Relaxed structures: Im-3m Cs(110) on P4/nmm InBi(102)

6 cells of Cs(110) on 3 of InBi(102), with [1-1-1] along [20-1]; the film is strained by +3.3% and −3.2% in the plane and −0.4% along its normal. The learned potential PET-MAD placed the film on the substrate, for up to three pairs of terminations. DFT then relaxed up to 6 Å on each side of the interface, with the rest of the substrate held and the rest of the film rigid, and the same atoms of each slab alone.

The interface (Bi36Cs18In36), relaxed in r2SCAN+rVV10:
90
Lattice="0 11.0201 0 -14.602 0 0 0 0 38.4" pbc="T T F"
Bi -12.178 1.462 7.668
Bi -7.311 1.462 7.668
Bi -2.444 1.462 7.668
In -12.171 9.543 8.292
In -7.304 9.543 8.292
In -2.437 9.543 8.292
In -9.742 0.654 9.28
In -4.874 0.654 9.28
In -0.007 0.654 9.28
Bi -12.187 5.752 9.838
Bi -7.32 5.752 9.838
Bi -2.453 5.752 9.838
Bi -9.741 8.648 9.753
Bi -4.873 8.648 9.753
Bi -0.006 8.648 9.753
In -12.165 2.772 10.422
In -7.298 2.772 10.422
In -2.431 2.772 10.422
In -9.747 4.87 11.447
In -4.88 4.87 11.447
In -0.012 4.87 11.447
Bi -12.17 9.985 11.995
Bi -7.303 9.985 11.995
Bi -2.436 9.985 11.995
Bi -14.594 1.83 12.068
Bi -9.726 1.83 12.068
Bi -4.859 1.83 12.068
In -12.168 6.969 12.611
In -7.301 6.969 12.611
In -2.434 6.969 12.611
In -9.735 9.141 13.714
In -4.867 9.141 13.714
In 0 9.141 13.714
Bi -9.735 6.102 14.25
Bi -4.867 6.102 14.25
Bi 0 6.102 14.25
Bi -12.168 3.31 14.32
Bi -7.301 3.31 14.32
Bi -2.434 3.31 14.32
In -12.168 0.271 14.855
In -7.301 0.271 14.855
In -2.434 0.271 14.855
In -9.734 2.337 15.907
In -4.867 2.342 15.902
In 0 2.334 15.897
Bi -14.6 10.412 16.592
Bi -9.735 10.41 16.583
Bi -4.872 10.42 16.59
Bi -12.16 7.672 16.889
Bi -7.312 7.69 16.909
Bi -2.432 7.699 16.887
In -12.159 4.649 17.024
In -7.317 4.664 17.017
In -2.427 4.676 17.004
In -4.864 6.843 18.545
In -0.003 6.8 18.525
Bi -9.739 3.741 18.602
Bi -4.861 3.797 18.567
Bi -0.004 3.752 18.577
In -9.737 6.801 18.573
Bi -2.416 0.744 19.041
Bi -12.209 0.72 19.059
Bi -7.29 0.755 19.052
In -12.167 8.859 19.701
In -7.305 8.895 19.724
In -2.44 8.891 19.714
In -9.766 1.482 20.734
In -4.83 1.611 20.701
In -0.016 1.584 20.748
Cs -12.182 4.772 21.307
Cs -7.298 4.808 21.273
Cs -2.431 4.812 21.304
Bi -0.017 7.909 21.352
Bi -9.734 7.965 21.411
Bi -4.864 7.955 21.393
Cs -12.307 10.555 22.785
Cs -7.194 10.746 22.755
Cs -2.414 10.665 22.815
Cs -0.005 1.679 25.574
Cs -4.872 3.516 25.574
Cs -9.739 5.353 25.574
Cs -0.005 7.189 25.574
Cs -4.872 9.026 25.574
Cs -9.739 10.863 25.574
Cs -7.304 1.678 29.907
Cs -12.172 3.515 29.907
Cs -2.437 5.351 29.907
Cs -7.304 7.188 29.907
Cs -12.172 9.025 29.907
Cs -2.437 10.861 29.907

The strained slab of Im-3m Cs(110) alone (Cs18), relaxed in r2SCAN+rVV10:
18
Lattice="0 11.0201 0 -14.602 0 0 0 0 22.4" pbc="T T F"
Cs -7.312 1.789 6.813
Cs -12.168 3.622 6.876
Cs -2.454 5.47 6.885
Cs -7.308 7.308 6.888
Cs -12.175 9.143 6.865
Cs -2.432 10.97 6.92
Cs -0.023 1.712 11.254
Cs -4.891 3.549 11.254
Cs -9.758 5.385 11.254
Cs -0.023 7.222 11.254
Cs -4.891 9.059 11.254
Cs -9.758 10.895 11.254
Cs -7.323 1.711 15.587
Cs -12.19 3.547 15.587
Cs -2.456 5.384 15.587
Cs -7.323 7.221 15.587
Cs -12.19 9.057 15.587
Cs -2.456 10.894 15.587
